Relaxed crystal structures

CaAgSeF (P4/nmm), relaxed in r2SCAN:
{"group": "P4/nmm", "origin": 2, "cell": {"a": 3.991, "c": 9.225}, "sites": [["Ag", "2a", 0.75, 0.25, 0], ["Ca", "2c", 0.25, 0.25, 0.3624], ["Se", "2c", 0.25, 0.25, 0.7898], ["F", "2b", 0.75, 0.25, 0.5]]}

CaCuOF (P4/nmm), relaxed in r2SCAN:
{"group": "P4/nmm", "origin": 2, "cell": {"a": 3.474, "c": 7.922}, "sites": [["Cu", "2a", 0.75, 0.25, 0], ["Ca", "2c", 0.25, 0.25, 0.3191], ["O", "2c", 0.25, 0.25, 0.8244], ["F", "2b", 0.75, 0.25, 0.5]]}

LiCaOF (P4/nmm), relaxed in r2SCAN:
{"group": "P4/nmm", "origin": 2, "cell": {"a": 3.428, "c": 7.521}, "sites": [["Li", "2a", 0.75, 0.25, 0], ["Ca", "2c", 0.25, 0.25, 0.3078], ["O", "2c", 0.25, 0.25, 0.8635], ["F", "2b", 0.75, 0.25, 0.5]]}

CaBePF (P4/nmm), relaxed in r2SCAN:
{"group": "P4/nmm", "origin": 2, "cell": {"a": 3.708, "c": 8.477}, "sites": [["Be", "2a", 0.75, 0.25, 0], ["Ca", "2c", 0.25, 0.25, 0.3395], ["P", "2c", 0.25, 0.25, 0.8508], ["F", "2b", 0.75, 0.25, 0.5]]}

CaAlPO (P4/nmm), relaxed in r2SCAN:
{"group": "P4/nmm", "origin": 2, "cell": {"a": 4.155, "c": 9.644}, "sites": [["Al", "2a", 0.75, 0.25, 0], ["Ca", "2c", 0.25, 0.25, 0.42], ["P", "2c", 0.25, 0.25, 0.8685], ["O", "2b", 0.75, 0.25, 0.5]]}

CaCuSF (P4/nmm), relaxed in r2SCAN:
{"group": "P4/nmm", "origin": 2, "cell": {"a": 3.784, "c": 8.382}, "sites": [["Cu", "2a", 0.75, 0.25, 0], ["Ca", "2c", 0.25, 0.25, 0.3402], ["S", "2c", 0.25, 0.25, 0.8247], ["F", "2b", 0.75, 0.25, 0.5]]}

CaAlSiF (P4/nmm), relaxed in r2SCAN:
{"group": "P4/nmm", "origin": 2, "cell": {"a": 3.978, "c": 8.954}, "sites": [["Al", "2a", 0.75, 0.25, 0], ["Ca", "2c", 0.25, 0.25, 0.3602], ["Si", "2c", 0.25, 0.25, 0.8263], ["F", "2b", 0.75, 0.25, 0.5]]}
